Relaxed structures from a DFT study of gaseous SiH2(NH2); name: amidodihydridosilicon

They can include metastable forms and fragments. An ion may have rearranged or come apart. Learned potentials proposed many of the starting structures.

The neutral form of SiH2(NH2) (4 H, 1 N and 1 Si atoms, doublet), relaxed in ωB97X-D3(BJ):
6
pbc="F F F"
Si 0.491 0.056 -0.75
H 0.83 -1.372 -1.01
H 1.693 0.803 -0.281
N -0.666 0.086 0.532
H -0.88 0.951 1.003
H -1.467 -0.524 0.507

The cation of SiH2(NH2) (4 H, 1 N and 1 Si atoms, charge +1, singlet), relaxed in ωB97X-D3(BJ):
6
pbc="F F F"
Si 0.649 -0.115 -0.414
H 0.764 -1.364 -1.168
H 1.676 0.928 -0.38
N -0.717 0.129 0.455
H -0.89 0.959 1.01
H -1.482 -0.535 0.496

The anion of SiH2(NH2) (4 H, 1 N and 1 Si atoms, charge -1, singlet), relaxed in ωB97X-D3(BJ):
6
pbc="F F F"
Si 0.97 -0.267 0.264
H 0.91 -1.454 -0.718
H 1.325 0.752 -0.859
N -0.832 0.005 0.455
H -1.044 0.631 1.221
H -1.328 0.333 -0.364
